Relaxed structures: VRh8

The outermost plane of Rh on both faces of a (100) film of VRh8 was replaced by Co, Ni or Ir. The film has 18 atoms in its cell. They relaxed, at the in-plane lattice that an earlier step gave it.

A (100) film of VRh8, about 8 Å thick ({110} on the underlying cubic axes), relaxed in PBEsol:
18
Lattice="8.0028 0 0 0 3.7639 0 0 0 19.717" pbc="T T F"
Rh 0 0 6.598
Rh 2.729 0 6.625
Rh 5.274 0 6.625
Rh 1.356 1.882 7.847
Rh 6.647 1.882 7.847
V 4.001 1.882 7.951
Rh 2.71 0 9.138
Rh 5.293 0 9.138
Rh 0 0 9.179
Rh 4.001 1.882 10.538
Rh 1.291 1.882 10.579
Rh 6.712 1.882 10.579
V 0 0 11.766
Rh 2.646 0 11.87
Rh 5.357 0 11.87
Rh 1.273 1.882 13.092
Rh 4.001 1.882 13.119
Rh 6.73 1.882 13.092

A (100) film of VRh8, about 8 Å thick ({110} on the underlying cubic axes), relaxed in r2SCAN:
18
Lattice="8.0028 0 0 0 3.7639 0 0 0 19.717" pbc="T T F"
Rh 0 0 6.568
Rh 2.731 0 6.594
Rh 5.272 0 6.594
Rh 1.359 1.882 7.827
Rh 6.644 1.882 7.827
V 4.001 1.882 7.951
Rh 2.712 0 9.121
Rh 5.291 0 9.121
Rh 0 0 9.174
Rh 4.001 1.882 10.543
Rh 1.29 1.882 10.596
Rh 6.713 1.882 10.596
V 0 0 11.766
Rh 2.643 0 11.89
Rh 5.36 0 11.89
Rh 1.27 1.882 13.123
Rh 4.001 1.882 13.149
Rh 6.733 1.882 13.123

A (100) film of VRh8, about 8 Å thick ({110} on the underlying cubic axes), with Co for the outermost Rh, spin-polarized, relaxed in PBEsol (doubtful):
18
Lattice="8.0028 0 0 0 3.7639 0 0 0 19.5222" pbc="T T F"
Co 0 0 6.621
Co 2.74 0 6.649
Co 5.263 0 6.649
Rh 1.381 1.882 7.611
Rh 6.622 1.882 7.611
V 4.001 1.882 7.933
Rh 0 0 9.068
Rh 2.702 0 9.055
Rh 5.301 0 9.055
Rh 1.299 1.882 10.467
Rh 4.001 1.882 10.454
Rh 6.704 1.882 10.467
V 0 0 11.589
Rh 2.621 0 11.911
Rh 5.382 0 11.911
Co 1.261 1.882 12.873
Co 4.001 1.882 12.901
Co 6.742 1.882 12.873

A (100) film of VRh8, about 8 Å thick ({110} on the underlying cubic axes), with Co for the outermost Rh, spin-polarized, relaxed in r2SCAN (doubtful):
18
Lattice="8.0028 0 0 0 3.7639 0 0 0 19.5222" pbc="T T F"
Co 0 0 6.592
Co 2.756 0 6.58
Co 5.246 0 6.58
Rh 1.388 1.882 7.575
Rh 6.615 1.882 7.575
V 4.001 1.882 7.939
Rh 2.689 0 9.035
Rh 5.313 0 9.035
Rh 0 0 9.077
Rh 4.001 1.882 10.445
Rh 1.312 1.882 10.487
Rh 6.691 1.882 10.487
V 0 0 11.583
Rh 2.613 0 11.947
Rh 5.389 0 11.947
Co 1.245 1.882 12.942
Co 4.001 1.882 12.93
Co 6.758 1.882 12.942

A (100) film of VRh8, about 8 Å thick ({110} on the underlying cubic axes), with Ni for the outermost Rh, spin-polarized, relaxed in PBEsol:
18
Lattice="8.0028 0 0 0 3.7639 0 0 0 19.5222" pbc="T T F"
Ni 0 0 6.617
Ni 2.739 0 6.648
Ni 5.264 0 6.648
Rh 1.375 1.882 7.729
Rh 6.628 1.882 7.729
V 4.001 1.882 7.942
Rh 2.707 0 9.046
Rh 5.296 0 9.046
Rh 0 0 9.066
Rh 1.295 1.882 10.476
Rh 4.001 1.882 10.456
Rh 6.708 1.882 10.476
V 0 0 11.58
Rh 2.626 0 11.794
Rh 5.377 0 11.794
Ni 1.263 1.882 12.875
Ni 4.001 1.882 12.905
Ni 6.74 1.882 12.875

A (100) film of VRh8, about 8 Å thick ({110} on the underlying cubic axes), with Ni for the outermost Rh, spin-polarized, relaxed in r2SCAN (doubtful):
18
Lattice="8.0028 0 0 0 3.7639 0 0 0 19.5222" pbc="T T F"
Ni 0 0 6.546
Ni 2.72 0 6.585
Ni 5.283 0 6.585
Rh 1.381 1.882 7.627
Rh 6.622 1.882 7.627
V 4.001 1.882 7.971
Rh 2.694 0 9.028
Rh 5.309 0 9.028
Rh 0 0 9.069
Rh 1.307 1.882 10.494
Rh 4.001 1.882 10.453
Rh 6.696 1.882 10.494
V 0 0 11.551
Rh 2.62 0 11.895
Rh 5.383 0 11.895
Ni 1.282 1.882 12.937
Ni 6.721 1.882 12.937
Ni 4.001 1.882 12.976

A (100) film of VRh8, about 8 Å thick ({110} on the underlying cubic axes), with Ir for the outermost Rh, relaxed in PBEsol:
18
Lattice="8.0028 0 0 0 3.7639 0 0 0 19.5222" pbc="T T F"
Ir 0 0 6.504
Ir 2.737 0 6.527
Ir 5.266 0 6.527
Rh 1.349 1.882 7.709
Rh 6.654 1.882 7.709
V 4.001 1.882 7.81
Rh 0 0 9.094
Rh 2.709 0 9.052
Rh 5.294 0 9.052
Rh 4.001 1.882 10.428
Rh 1.293 1.882 10.47
Rh 6.71 1.882 10.47
V 0 0 11.712
Rh 2.652 0 11.813
Rh 5.351 0 11.813
Ir 1.265 1.882 12.995
Ir 4.001 1.882 13.018
Ir 6.738 1.882 12.995

A (100) film of VRh8, about 8 Å thick ({110} on the underlying cubic axes), with Ir for the outermost Rh, relaxed in r2SCAN:
18
Lattice="8.0028 0 0 0 3.7639 0 0 0 19.5222" pbc="T T F"
Ir 0 0 6.478
Ir 2.737 0 6.497
Ir 5.266 0 6.497
Rh 1.351 1.882 7.689
Rh 6.652 1.882 7.689
V 4.001 1.882 7.797
Rh 2.711 0 9.033
Rh 5.292 0 9.033
Rh 0 0 9.09
Rh 4.001 1.882 10.433
Rh 1.291 1.882 10.489
Rh 6.712 1.882 10.489
V 0 0 11.725
Rh 2.651 0 11.833
Rh 5.352 0 11.833
Ir 1.265 1.882 13.025
Ir 4.001 1.882 13.044
Ir 6.738 1.882 13.025
